Relaxed point defects in Ga2BiP (I-42d)

Each is one defect in a periodic cell, named by the atoms that it adds and removes. Nearby atoms may have rearranged, and its site needn't be the most stable one. Unless it was free, the lattice is the bulk crystal's, which may come from another functional.

Mo in place of one Ga atom (Bi12Ga23MoP12, atomic moments summing to 0.9 μB), loosely relaxed in HSE06:
48
Lattice="2.9387 -8.8161 -5.7886 2.9387 8.8161 -5.7886 8.8161 -2.9387 5.7886" pbc="T T T"
Bi 5.9 0.012 -11.489
Bi 5.876 -2.947 -8.682
P 8.803 0.018 -8.645
Ga 4.38 -4.689 -7.243
Ga 7.333 -1.202 -7.219
Ga 4.383 1.195 -7.233
P 5.86 -5.904 -5.812
Bi 8.802 -2.956 -5.773
Bi 2.936 -2.944 -5.783
P 5.868 0.007 -5.803
Ga 7.081 1.468 -4.355
Mo 4.756 -7.355 -4.332
Ga 7.032 -4.436 -4.336
Ga 12.924 -4.437 -4.339
Ga 4.681 -1.46 -4.347
Ga 10.561 -1.467 -4.342
Ga 4.694 4.418 -4.345
Bi 2.965 -5.908 -2.933
Bi 8.82 -5.879 -2.898
P 5.872 -2.932 -2.907
P 11.75 -2.949 -2.91
Bi 2.942 0.003 -2.901
Bi 8.818 0.001 -2.895
P 5.896 2.948 -2.924
Ga 4.418 -4.13 -1.457
Ga 4.414 1.779 -1.49
Ga 10.284 1.755 -1.453
Ga 7.345 4.152 -1.458
Ga 10.298 -10.009 -1.429
Ga 7.383 -7.65 -1.436
Ga 10.291 -4.135 -1.45
Ga 1.474 -1.727 -1.43
Ga 7.338 -1.748 -1.445
P 8.849 -8.824 0.016
Bi 5.895 -5.884 -0.014
P 2.938 -2.94 -0.013
P 8.819 -2.941 -0.019
Bi 5.861 0.015 -0.033
Bi 11.741 0.012 0.013
P 8.801 2.928 -0.018
Ga 7.626 -4.392 1.442
Ga 4.089 -1.426 1.429
Ga 7.605 1.464 1.435
Ga 10 -7.34 1.479
Ga 9.999 -1.482 1.452
P 8.809 -5.847 2.902
Bi 5.873 -2.904 2.872
P 8.802 -0.011 2.883

Mo in place of one Ga atom (Bi12Ga23MoP12, charge -1), relaxed in HSE06:
48
Lattice="2.9387 -8.8161 -5.7886 2.9387 8.8161 -5.7886 8.8161 -2.9387 5.7886" pbc="T T T"
Bi 5.903 0.081 -11.354
Bi 5.925 -2.835 -8.652
Ga 4.411 -4.659 -7.35
Ga 4.452 1.204 -7.301
Ga 7.566 -1.158 -7.196
P 5.877 -6.061 -6.114
P 5.942 0.016 -5.867
Bi 2.961 -2.97 -5.819
Bi 2.973 2.978 -5.848
P 5.814 5.987 -5.715
Bi 8.547 -3.132 -5.559
Ga 10.507 -1.561 -4.47
Mo 4.872 -7.129 -4.412
Ga 12.904 -4.456 -4.353
Ga 4.775 -1.521 -4.438
Ga 7.141 1.513 -4.443
Ga 4.652 4.455 -4.325
Ga 6.272 -5.196 -3.569
Bi 8.909 -5.818 -2.977
Bi 2.974 -0.074 -3.006
Bi 8.846 -0.003 -2.984
P 5.971 2.996 -2.998
P 5.954 -8.619 -2.905
Bi 2.991 -5.779 -2.944
P 5.848 -2.942 -2.851
P 11.76 -2.924 -2.939
Ga 4.546 1.676 -1.68
Ga 7.543 -7.621 -1.464
Ga 10.34 -4.121 -1.453
Ga 7.391 -1.751 -1.476
Ga 10.28 1.765 -1.509
Ga 10.355 -10.001 -1.4
Ga 4.3 -3.984 -1.373
Ga 1.424 -1.62 -1.381
Ga 7.26 4.241 -1.374
Bi 5.939 -5.821 -0.119
Bi 5.9 -0.005 -0.063
P 8.802 2.937 -0.069
P 8.88 -8.829 0.047
P 8.851 -2.934 -0.027
Ga 7.583 -4.336 1.433
Ga 10.061 -1.461 1.398
Ga 7.647 1.453 1.386
Ga 9.981 -7.284 1.488
Ga 4.111 -1.348 1.469
P 8.824 -0.024 2.832
P 8.803 -5.772 2.901
Bi 5.855 -2.87 2.934

Mo in place of one Ga atom (Bi12Ga23MoP12, charge -2, atomic moments summing to 2.4 μB), loosely relaxed in HSE06:
48
Lattice="2.9387 -8.8161 -5.7886 2.9387 8.8161 -5.7886 8.8161 -2.9387 5.7886" pbc="T T T"
Bi 5.895 -2.81 -8.702
P 8.805 0.011 -8.521
Ga 4.429 -4.648 -7.399
Ga 4.446 1.183 -7.251
Ga 7.498 -1.32 -7.058
P 5.98 -5.76 -6.093
Bi 2.97 -2.983 -5.84
P 5.925 -0.011 -5.808
Bi 2.965 2.966 -5.826
P 5.807 5.97 -5.759
Bi 3.019 -8.651 -5.689
Bi 8.637 -3.207 -5.469
Ga 10.555 -1.562 -4.473
Ga 12.966 -4.341 -4.424
Ga 4.704 -1.494 -4.403
Ga 7.14 1.499 -4.404
Mo 5.051 -7.189 -4.337
Ga 4.653 4.47 -4.328
Ga 6.369 -5.067 -3.738
Bi 2.945 -0.034 -2.964
Bi 8.852 -0.025 -2.966
P 5.955 2.995 -2.998
Bi 3.024 -5.906 -2.914
Bi 8.869 -5.89 -2.93
P 5.82 -2.923 -2.864
P 11.766 -2.923 -2.914
Ga 4.442 1.787 -1.648
Ga 10.34 -9.98 -1.474
Ga 10.322 -4.139 -1.461
Ga 7.341 -1.731 -1.458
Ga 10.286 1.746 -1.51
Ga 7.483 -7.672 -1.429
Ga 4.295 -4.035 -1.407
Ga 1.389 -1.653 -1.411
Ga 7.281 4.246 -1.404
Bi 5.919 -5.841 -0.111
Bi 5.847 0.064 -0.08
P 8.842 2.98 -0.086
P 8.905 -8.835 0.041
P 8.828 -2.937 -0.037
Ga 7.647 1.507 1.341
Ga 7.588 -4.371 1.423
Ga 10.03 -1.46 1.401
Ga 10.06 -7.342 1.494
Ga 4.067 -1.337 1.461
P 8.804 0.029 2.789
P 8.815 -5.832 2.866
Bi 5.851 -2.858 2.882

Mo in place of one Ga atom (Bi12Ga23MoP12, charge +3), loosely relaxed in HSE06:
48
Lattice="2.9387 -8.8161 -5.7886 2.9387 8.8161 -5.7886 8.8161 -2.9387 5.7886" pbc="T T T"
Bi 5.92 -0.011 -11.467
Bi 5.908 -2.94 -8.686
Ga 4.36 -4.682 -7.289
Ga 7.334 -1.184 -7.215
Ga 4.333 1.158 -7.21
P 5.761 -5.954 -5.766
Bi 8.781 -2.968 -5.799
Bi 2.961 -2.926 -5.804
P 5.873 0.019 -5.808
Bi 2.944 2.979 -5.795
P 5.899 5.859 -5.775
P 11.782 -0.002 -5.749
Bi 8.81 2.911 -5.705
Ga 4.706 -1.455 -4.362
Ga 10.522 -1.463 -4.352
Mo 4.699 -7.38 -4.284
Ga 12.862 -4.519 -4.273
Ga 7.015 -4.443 -4.328
Ga 7.016 1.45 -4.299
Ga 4.707 4.403 -4.341
Bi 2.911 -0.006 -2.955
P 5.913 -8.807 -2.883
Bi 2.988 -5.886 -2.947
Bi 8.839 -5.857 -2.916
P 5.879 -2.922 -2.914
P 11.738 -2.938 -2.936
Bi 8.818 0.013 -2.905
P 5.852 2.947 -2.885
Bi 8.818 5.857 -2.888
Ga 10.258 -9.972 -1.464
Ga 10.278 -4.113 -1.458
Ga 1.558 -1.772 -1.456
Ga 7.355 -1.746 -1.465
Ga 4.383 1.704 -1.505
Ga 10.284 1.747 -1.462
Ga 7.392 -7.556 -1.407
Ga 4.516 -4.08 -1.386
Ga 7.324 4.128 -1.446
Bi 5.903 0.032 -0.054
P 8.82 -2.932 -0.027
P 8.81 2.922 -0.039
Ga 9.974 -7.245 1.408
Ga 7.664 -4.375 1.439
Ga 9.998 -1.465 1.412
Ga 4.175 -1.429 1.384
Ga 7.627 1.474 1.441
P 8.812 -5.84 2.928
P 8.804 -0.025 2.87

Mo in place of one Ga atom (Bi12Ga23MoP12, charge -3), loosely relaxed in HSE06:
48
Lattice="2.9387 -8.8161 -5.7886 2.9387 8.8161 -5.7886 8.8161 -2.9387 5.7886" pbc="T T T"
Bi 5.891 -2.84 -8.613
Ga 4.445 -4.744 -7.295
Ga 4.462 1.216 -7.262
Ga 7.605 -1.155 -7.198
P 6.128 -5.731 -6.009
P 5.945 -0.009 -5.851
Bi 2.98 -3.007 -5.806
Bi 2.979 -8.719 -5.656
P 5.788 5.976 -5.72
Bi 8.577 -3.148 -5.539
Mo 4.863 -7.096 -4.482
Ga 10.559 -1.578 -4.524
Ga 12.941 -4.421 -4.369
Ga 4.757 -1.517 -4.419
Ga 7.147 1.496 -4.431
Ga 4.626 4.458 -4.297
Ga 6.235 -5.204 -3.594
P 5.857 -8.535 -2.951
Bi 8.901 -5.797 -3.005
Bi 2.982 -0.069 -2.968
Bi 8.866 -0.037 -2.99
P 5.96 2.97 -2.998
Bi 3.038 -5.862 -2.905
P 11.779 -2.91 -2.922
P 5.838 -2.946 -2.84
Ga 4.477 1.744 -1.616
Ga 7.524 -7.633 -1.511
Ga 10.369 -4.156 -1.456
Ga 7.372 -1.746 -1.46
Ga 10.259 1.753 -1.507
Ga 10.32 -10.005 -1.446
Ga 4.275 -3.997 -1.369
Ga 1.397 -1.67 -1.413
Ga 7.257 4.232 -1.385
Bi 5.929 -5.837 -0.143
Bi 5.878 0.008 -0.057
P 8.804 2.95 -0.067
P 8.894 -8.804 0.011
P 8.856 -2.958 -0.039
Bi 11.76 0.03 -0.037
Ga 7.576 -4.365 1.421
Ga 10.05 -1.491 1.414
Ga 7.651 1.46 1.391
Ga 10.028 -7.344 1.53
Ga 4.041 -1.315 1.495
P 8.824 -0.027 2.823
P 8.79 -5.818 2.871
Bi 5.825 -2.873 2.885

Mn in place of one Ga atom (Bi12Ga23MnP12, charge +4, atomic moments summing to 3.7 μB), loosely relaxed in r2SCAN+rVV10:
48
Lattice="2.9387 -8.8161 -5.7886 2.9387 8.8161 -5.7886 8.8161 -2.9387 5.7886" pbc="T T T"
Bi 5.886 -2.924 -8.705
Bi 5.872 2.899 -8.701
P 8.82 -0.085 -8.609
Ga 4.376 -4.65 -7.301
Ga 7.335 -1.249 -7.189
Ga 4.396 1.143 -7.239
P 5.819 -5.855 -5.854
Bi 8.839 -2.984 -5.762
P 5.884 -0.013 -5.779
Bi 2.953 2.923 -5.791
Bi 2.975 -8.738 -5.721
P 11.747 0.005 -5.725
Ga 7.007 -4.447 -4.369
Ga 12.932 -4.395 -4.356
Ga 4.675 -1.477 -4.361
Ga 7.043 1.482 -4.367
Ga 4.698 4.418 -4.371
Mn 4.906 -7.336 -4.284
Ga 10.575 -1.509 -4.329
Bi 8.786 -5.881 -2.894
P 5.872 -2.951 -2.916
P 11.747 -2.975 -2.874
Bi 2.942 0.03 -2.922
Bi 8.825 0.009 -2.886
P 5.883 2.951 -2.912
P 11.756 2.967 -2.834
Ga 4.402 -4.121 -1.478
Ga 10.247 -4.135 -1.454
Ga 7.326 -1.77 -1.476
Ga 4.381 1.792 -1.495
Ga 7.357 4.109 -1.476
Ga 10.277 -9.959 -1.426
Ga 7.363 -7.677 -1.449
Ga 1.506 -1.711 -1.44
Ga 10.273 1.767 -1.444
Bi 5.895 -5.882 0.004
Bi 11.741 -5.88 0.004
P 2.95 -2.936 -0.007
P 8.799 -2.932 -0.002
Bi 5.88 0.029 -0.038
P 8.813 2.949 -0.001
Ga 7.643 -4.41 1.445
Ga 9.957 -1.453 1.425
Ga 4.121 -1.445 1.414
Ga 7.621 1.475 1.427
Ga 9.98 -7.306 1.467
Bi 5.892 -2.918 2.916
P 8.792 0.007 2.886

Mn in place of one Ga atom (Bi12Ga23MnP12, charge +2, atomic moments summing to 2.2 μB), loosely relaxed in r2SCAN+rVV10:
48
Lattice="2.9387 -8.8161 -5.7886 2.9387 8.8161 -5.7886 8.8161 -2.9387 5.7886" pbc="T T T"
Bi 5.881 -2.93 -8.695
Bi 5.866 2.916 -8.695
P 8.803 -0.064 -8.622
Ga 4.372 -4.666 -7.29
Ga 7.338 -1.241 -7.185
Ga 4.371 1.154 -7.235
P 5.814 -5.885 -5.829
Bi 8.821 -3.002 -5.76
P 5.874 -0.004 -5.799
P 11.756 0.003 -5.764
Bi 8.813 2.939 -5.774
Bi 2.958 2.954 -5.789
P 5.886 5.877 -5.775
Bi 2.964 -8.746 -5.728
Ga 12.928 -4.403 -4.353
Ga 4.687 -1.471 -4.355
Mn 4.856 -7.328 -4.268
Ga 7 -4.448 -4.339
Ga 10.545 -1.472 -4.341
Ga 7.049 1.458 -4.342
Ga 4.702 4.416 -4.335
Bi 8.813 -5.884 -2.905
P 11.739 -2.959 -2.906
P 5.878 -2.934 -2.907
Bi 2.931 0.002 -2.914
Bi 8.82 0.008 -2.892
P 5.875 2.939 -2.906
Ga 10.277 -9.961 -1.453
Ga 7.348 -7.64 -1.451
Ga 4.421 -4.111 -1.457
Ga 10.265 -4.126 -1.458
Ga 7.342 -1.746 -1.454
Ga 10.297 1.748 -1.451
Ga 4.38 1.767 -1.488
Ga 7.348 4.115 -1.463
Ga 1.502 -1.734 -1.419
Bi 11.75 -5.881 -0.007
P 8.814 -2.937 -0.021
Bi 5.874 0.026 -0.03
P 8.836 2.938 -0.025
Ga 7.656 -4.402 1.43
Ga 9.994 -1.476 1.428
Ga 4.132 -1.43 1.422
Ga 7.63 1.487 1.418
Ga 9.978 -7.312 1.451
P 8.82 -5.844 2.929
Bi 5.895 -2.941 2.906
P 8.805 -0.003 2.861

Mn in place of one Ga atom (Bi12Ga23MnP12, atomic moments summing to 3.6 μB), loosely relaxed in r2SCAN+rVV10:
48
Lattice="2.9387 -8.8161 -5.7886 2.9387 8.8161 -5.7886 8.8161 -2.9387 5.7886" pbc="T T T"
Bi 5.901 0.06 -11.481
Bi 5.86 -2.909 -8.716
P 8.814 -0.049 -8.565
Ga 4.409 -4.659 -7.281
Ga 7.337 -1.245 -7.176
Ga 4.407 1.175 -7.242
P 5.874 -5.849 -5.85
P 5.863 -0.012 -5.78
Bi 2.941 2.948 -5.794
Bi 8.825 -2.972 -5.738
Ga 12.912 -4.391 -4.395
Ga 7.066 1.472 -4.36
Mn 4.916 -7.355 -4.307
Ga 7.031 -4.431 -4.343
Ga 4.671 -1.462 -4.328
Ga 10.574 -1.46 -4.334
Ga 4.685 4.432 -4.349
Bi 2.957 -5.925 -2.922
Bi 8.803 -5.897 -2.886
P 5.861 -2.941 -2.902
P 11.743 -2.947 -2.902
Bi 2.91 -0.007 -2.876
Bi 8.799 -0.006 -2.9
P 5.884 2.957 -2.933
Ga 4.385 -4.137 -1.47
Ga 10.276 -4.128 -1.457
Ga 10.285 1.742 -1.468
Ga 4.405 1.789 -1.498
Ga 7.34 4.145 -1.471
Ga 10.312 -10.01 -1.446
Ga 7.378 -7.666 -1.411
Ga 7.323 -1.758 -1.443
Ga 1.399 -1.731 -1.405
P 8.858 -8.833 0.021
Bi 5.886 -5.869 -0.01
Bi 11.751 -5.872 -0.008
P 2.917 -2.936 -0.02
P 8.809 -2.942 -0.016
Bi 5.851 0.021 -0.013
P 8.809 2.932 -0.037
Ga 7.632 -4.404 1.433
Ga 9.996 -1.474 1.443
Ga 4.079 -1.437 1.436
Ga 7.622 1.481 1.427
Ga 10.024 -7.347 1.459
P 8.809 -5.874 2.887
Bi 5.89 -2.913 2.885
P 8.807 0.013 2.873

Mn in place of one Ga atom (Bi12Ga23MnP12, charge -2, atomic moments summing to 3.8 μB), loosely relaxed in r2SCAN+rVV10:
48
Lattice="2.9387 -8.8161 -5.7886 2.9387 8.8161 -5.7886 8.8161 -2.9387 5.7886" pbc="T T T"
Bi 5.874 -2.894 -8.703
P 8.784 0.011 -8.621
Ga 4.397 -4.646 -7.279
Ga 4.43 1.228 -7.264
Ga 7.376 -1.202 -7.181
P 5.877 -5.839 -5.9
P 5.864 -0.003 -5.796
Bi 2.966 -8.739 -5.707
Bi 8.826 -2.97 -5.745
Mn 4.954 -7.351 -4.385
Ga 12.928 -4.377 -4.384
Ga 7.076 1.479 -4.375
Ga 4.684 4.437 -4.352
Ga 7.013 -4.449 -4.347
Ga 10.58 -1.459 -4.327
Ga 4.666 -1.449 -4.336
Bi 3.064 -5.973 -2.973
P 5.911 2.967 -2.953
Bi 8.787 -5.908 -2.875
P 5.847 -2.939 -2.905
P 11.747 -2.939 -2.893
Bi 2.917 -0.004 -2.855
Bi 8.792 -0.004 -2.89
P 11.735 2.935 -2.911
Ga 4.341 -4.129 -1.473
Ga 4.441 1.813 -1.492
Ga 7.358 4.151 -1.47
Ga 10.302 -10.023 -1.44
Ga 7.357 -7.714 -1.397
Ga 10.285 -4.138 -1.448
Ga 7.301 -1.759 -1.427
Ga 1.372 -1.737 -1.39
Ga 10.276 1.756 -1.45
Bi 5.886 -5.874 -0.05
P 8.87 -8.834 0.026
Bi 11.728 -5.893 0.029
P 2.918 -2.92 -0.021
P 8.811 -2.945 -0.016
Bi 5.819 -0.002 0.007
Bi 11.746 0.003 -0.007
P 8.802 2.938 -0.022
Ga 7.631 -4.431 1.428
Ga 7.6 1.475 1.426
Ga 4.045 -1.47 1.524
Ga 9.996 -1.476 1.458
Ga 10.033 -7.411 1.558
Bi 5.898 -2.926 2.852
P 8.795 0.014 2.871

Mn in place of one Ga atom (Bi12Ga23MnP12, charge -4, atomic moments summing to 2.4 μB), loosely relaxed in r2SCAN+rVV10:
48
Lattice="2.9387 -8.8161 -5.7886 2.9387 8.8161 -5.7886 8.8161 -2.9387 5.7886" pbc="T T T"
Bi 5.905 -2.786 -8.632
Ga 4.456 -4.703 -7.367
Ga 7.635 -1.16 -7.163
Ga 4.464 1.204 -7.239
P 5.938 -5.893 -6.062
Bi 2.969 -3.025 -5.815
P 5.95 -0.024 -5.835
P 5.803 5.987 -5.746
Bi 3.035 -8.626 -5.636
Bi 8.615 -3.153 -5.528
Ga 10.567 -1.584 -4.483
Mn 4.914 -7.1 -4.371
Ga 12.974 -4.342 -4.401
Ga 4.749 -1.53 -4.418
Ga 7.126 1.498 -4.412
Ga 4.639 4.494 -4.307
Ga 6.247 -5.201 -3.769
Bi 8.852 -5.806 -3.008
Bi 2.983 -0.057 -2.977
Bi 8.863 -0.035 -2.973
P 5.958 3 -3
P 5.879 -8.594 -2.94
Bi 3.023 -5.9 -2.918
P 5.824 -2.989 -2.87
P 11.774 -2.92 -2.899
Ga 4.487 1.768 -1.608
Ga 7.509 -7.655 -1.492
Ga 10.353 -4.165 -1.455
Ga 7.344 -1.778 -1.475
Ga 10.273 1.781 -1.486
Ga 10.341 -9.996 -1.429
Ga 4.274 -4.031 -1.377
Ga 1.385 -1.632 -1.393
Ga 7.285 4.243 -1.391
Bi 5.926 -5.856 -0.125
Bi 5.871 0.002 -0.056
P 8.82 2.986 -0.059
P 8.881 -8.821 0.032
P 8.848 -2.959 -0.049
Bi 11.756 0.029 -0.029
Ga 7.596 -4.372 1.426
Ga 10.016 -1.48 1.415
Ga 7.65 1.49 1.378
Ga 4.064 -1.342 1.513
Ga 10.019 -7.356 1.554
P 8.797 -0.002 2.808
P 8.804 -5.806 2.877
Bi 5.859 -2.873 2.878

Mn in place of one Ga atom (Bi12Ga23MnP12, charge -3, atomic moments summing to 3.1 μB), loosely relaxed in r2SCAN+rVV10:
48
Lattice="2.9387 -8.8161 -5.7886 2.9387 8.8161 -5.7886 8.8161 -2.9387 5.7886" pbc="T T T"
Bi 5.89 -2.813 -8.667
Ga 4.444 -4.696 -7.369
Ga 4.457 1.223 -7.263
Ga 7.553 -1.211 -7.145
P 5.899 -5.914 -6.065
Bi 2.966 -2.994 -5.843
P 5.934 -0.004 -5.836
Bi 2.948 2.966 -5.808
Bi 3.038 -8.649 -5.636
Bi 8.615 -3.121 -5.507
Ga 10.569 -1.542 -4.483
Ga 12.965 -4.342 -4.415
Ga 4.743 -1.526 -4.425
Ga 7.123 1.494 -4.401
Mn 4.937 -7.138 -4.314
Ga 4.658 4.483 -4.316
Ga 6.242 -5.145 -3.827
Bi 8.835 -5.822 -3.038
Bi 2.989 -0.051 -2.975
Bi 8.858 -0.03 -2.959
P 5.959 3.001 -2.989
P 5.916 -8.72 -2.853
Bi 2.998 -5.854 -2.934
P 5.826 -2.982 -2.877
P 11.773 -2.905 -2.922
Ga 4.485 1.773 -1.602
Ga 7.507 -7.632 -1.482
Ga 10.333 -4.153 -1.496
Ga 7.352 -1.785 -1.477
Ga 10.283 1.776 -1.486
Ga 10.353 -9.993 -1.418
Ga 4.295 -4.035 -1.383
Ga 1.404 -1.632 -1.394
Ga 7.276 4.241 -1.38
Bi 5.918 -5.852 -0.102
Bi 5.878 -0.002 -0.063
P 8.822 2.973 -0.056
P 8.898 -8.797 0.038
P 8.852 -2.961 -0.047
P 2.881 -2.837 0.045
Ga 7.587 -4.356 1.431
Ga 10.024 -1.484 1.415
Ga 7.656 1.474 1.38
Ga 10.027 -7.31 1.524
Ga 4.101 -1.379 1.499
P 8.804 -0.01 2.812
P 8.807 -5.799 2.886
Bi 5.87 -2.876 2.909

Mn in place of one Ga atom (Bi12Ga23MnP12, charge -1, atomic moments summing to 4.4 μB), loosely relaxed in r2SCAN+rVV10:
48
Lattice="2.9387 -8.8161 -5.7886 2.9387 8.8161 -5.7886 8.8161 -2.9387 5.7886" pbc="T T T"
Bi 5.906 0.056 -11.475
Bi 5.863 -2.903 -8.709
P 8.847 -0.067 -8.609
Ga 4.398 -4.652 -7.278
Ga 4.411 1.212 -7.254
Ga 7.364 -1.229 -7.194
P 5.897 -5.829 -5.893
P 5.872 -0.004 -5.808
Bi 8.826 -2.966 -5.743
Ga 12.914 -4.39 -4.382
Ga 4.67 -1.449 -4.35
Ga 7.075 1.471 -4.375
Mn 4.934 -7.326 -4.324
Ga 7.026 -4.43 -4.347
Ga 10.572 -1.457 -4.33
Ga 4.678 4.43 -4.349
Bi 2.971 -5.912 -2.956
Bi 8.794 -5.897 -2.886
P 5.846 -2.941 -2.913
P 11.743 -2.94 -2.899
Bi 2.92 -0.004 -2.875
Bi 8.798 -0.002 -2.892
P 5.901 2.957 -2.946
P 11.736 2.953 -2.896
Ga 4.349 -4.133 -1.477
Ga 10.277 -4.126 -1.452
Ga 10.285 1.747 -1.451
Ga 4.429 1.797 -1.499
Ga 7.345 4.136 -1.46
Ga 10.318 -10.021 -1.418
Ga 7.369 -7.689 -1.417
Ga 7.304 -1.754 -1.444
Ga 1.395 -1.724 -1.391
P 8.853 -8.824 0.028
Bi 5.884 -5.874 -0.042
Bi 11.734 -5.879 0.006
P 2.921 -2.931 -0.013
P 8.8 -2.94 -0.019
Bi 5.834 0.008 -0.003
Bi 11.745 -0.005 0.006
P 8.804 2.928 -0.024
Ga 7.62 -4.414 1.433
Ga 7.61 1.472 1.431
Ga 10.008 -7.354 1.507
Ga 4.109 -1.498 1.482
Ga 9.986 -1.477 1.454
Bi 5.906 -2.936 2.899
P 8.796 0.008 2.877

Mn in place of one Ga atom (Bi12Ga23MnP12, charge +1, atomic moments summing to 2.9 μB), loosely relaxed in r2SCAN+rVV10:
48
Lattice="2.9387 -8.8161 -5.7886 2.9387 8.8161 -5.7886 8.8161 -2.9387 5.7886" pbc="T T T"
Bi 5.882 0.043 -11.478
Bi 5.865 -2.92 -8.701
Bi 5.85 2.909 -8.714
P 8.807 -0.055 -8.635
Ga 4.409 -4.677 -7.259
Ga 7.337 -1.222 -7.205
Ga 4.383 1.156 -7.243
P 5.882 -5.848 -5.787
Bi 8.837 -2.961 -5.771
P 5.865 -0.004 -5.795
Bi 2.954 2.95 -5.795
P 5.867 5.858 -5.806
Ga 12.892 -4.407 -4.387
Ga 7.055 1.468 -4.351
Mn 4.841 -7.343 -4.307
Ga 7.057 -4.39 -4.344
Ga 4.68 -1.464 -4.336
Ga 10.565 -1.449 -4.349
Ga 4.692 4.419 -4.335
Bi 8.818 -5.883 -2.897
P 11.733 -2.95 -2.914
P 5.879 -2.927 -2.904
Bi 2.926 0.009 -2.883
Bi 8.806 0.001 -2.902
P 5.878 2.944 -2.91
Ga 7.349 -7.64 -1.457
Ga 4.421 -4.143 -1.478
Ga 10.272 -4.125 -1.457
Ga 10.289 1.74 -1.462
Ga 4.399 1.781 -1.463
Ga 7.347 4.123 -1.461
Ga 10.285 -9.991 -1.442
Ga 1.45 -1.73 -1.406
Ga 7.337 -1.749 -1.445
P 8.835 -8.806 0.004
Bi 5.884 -5.88 0.002
Bi 11.758 -5.873 -0.01
P 8.811 -2.941 -0.021
Bi 5.866 0.008 -0.008
P 8.813 2.911 -0.019
Ga 9.988 -7.312 1.447
Ga 7.637 -4.397 1.433
Ga 4.111 -1.469 1.42
Ga 10 -1.485 1.433
Ga 7.623 1.461 1.445
P 8.809 -5.846 2.911
Bi 5.897 -2.934 2.903
P 8.826 -0.012 2.889

Mn in place of one Ga atom (Bi12Ga23MnP12, charge +1, atomic moments summing to 3 μB), loosely relaxed in HSE06:
48
Lattice="2.9387 -8.8161 -5.7886 2.9387 8.8161 -5.7886 8.8161 -2.9387 5.7886" pbc="T T T"
Bi 5.863 0.037 -11.484
Bi 5.872 -2.908 -8.716
Bi 5.823 2.902 -8.707
P 8.822 -0.087 -8.593
Ga 4.404 -4.657 -7.276
Ga 7.324 -1.235 -7.188
Ga 4.381 1.146 -7.238
P 5.901 -5.807 -5.832
Bi 8.847 -2.963 -5.761
Bi 2.949 -2.932 -5.799
P 5.858 -0.006 -5.78
Bi 2.953 2.956 -5.796
P 5.869 5.863 -5.8
Ga 12.894 -4.411 -4.39
Ga 7.068 1.468 -4.351
Mn 4.863 -7.346 -4.322
Ga 7.064 -4.389 -4.344
Ga 4.665 -1.465 -4.324
Ga 10.562 -1.446 -4.344
Ga 4.693 4.414 -4.333
Bi 8.813 -5.885 -2.897
P 11.731 -2.954 -2.914
P 5.871 -2.934 -2.902
Bi 2.926 0.015 -2.875
Bi 8.807 0.005 -2.901
P 5.885 2.938 -2.909
Ga 4.409 -4.157 -1.481
Ga 10.272 -4.135 -1.456
Ga 10.288 1.741 -1.468
Ga 4.404 1.779 -1.466
Ga 7.345 4.129 -1.459
Ga 10.281 -9.981 -1.445
Ga 7.353 -7.639 -1.445
Ga 1.451 -1.727 -1.41
Ga 7.334 -1.744 -1.45
P 8.836 -8.803 0.012
Bi 5.883 -5.881 -0.005
P 8.815 -2.934 -0.023
Bi 5.863 0.007 -0.012
P 8.805 2.903 -0.02
Ga 10.005 -7.317 1.449
Ga 7.637 -4.399 1.427
Ga 4.11 -1.462 1.427
Ga 10.008 -1.483 1.437
Ga 7.605 1.462 1.444
P 8.816 -5.848 2.902
Bi 5.904 -2.932 2.896
P 8.82 -0.007 2.883

Mn in place of one Ga atom (Bi12Ga23MnP12, atomic moments summing to 3.8 μB), relaxed in HSE06:
48
Lattice="2.9387 -8.8161 -5.7886 2.9387 8.8161 -5.7886 8.8161 -2.9387 5.7886" pbc="T T T"
Bi 5.892 0.067 -11.488
Bi 5.857 -2.898 -8.72
Bi 5.863 2.893 -8.7
P 8.838 -0.07 -8.547
Ga 4.409 -4.651 -7.288
Ga 7.338 -1.254 -7.174
Ga 4.396 1.169 -7.234
P 5.892 -5.819 -5.866
P 5.86 -0.015 -5.778
P 5.851 5.881 -5.806
Bi 8.835 -2.97 -5.736
Ga 12.922 -4.392 -4.402
Ga 7.075 1.468 -4.359
Mn 4.911 -7.356 -4.313
Ga 7.05 -4.422 -4.344
Ga 4.658 -1.464 -4.326
Ga 10.575 -1.462 -4.332
Ga 4.678 4.428 -4.347
Bi 8.794 -5.899 -2.888
P 11.743 -2.956 -2.902
P 5.858 -2.942 -2.903
Bi 2.913 0.002 -2.869
Bi 8.803 -0.008 -2.895
P 5.888 2.953 -2.933
Ga 10.312 -10.01 -1.452
Ga 4.388 -4.146 -1.468
Ga 10.271 -4.14 -1.459
Ga 10.28 1.745 -1.471
Ga 4.409 1.788 -1.495
Ga 7.338 4.147 -1.465
Ga 7.386 -7.666 -1.402
Ga 1.402 -1.72 -1.412
Ga 7.316 -1.749 -1.442
P 8.864 -8.835 0.026
Bi 5.887 -5.879 -0.015
Bi 11.759 -5.872 -0.016
P 8.811 -2.936 -0.021
Bi 5.844 0.023 -0.017
Bi 11.75 0.016 -0.006
P 8.8 2.925 -0.028
Ga 7.626 -4.4 1.428
Ga 10.007 -1.476 1.443
Ga 4.093 -1.448 1.439
Ga 7.602 1.476 1.43
Ga 10.029 -7.342 1.457
P 8.809 -5.868 2.881
Bi 5.892 -2.918 2.888
P 8.807 0.014 2.867
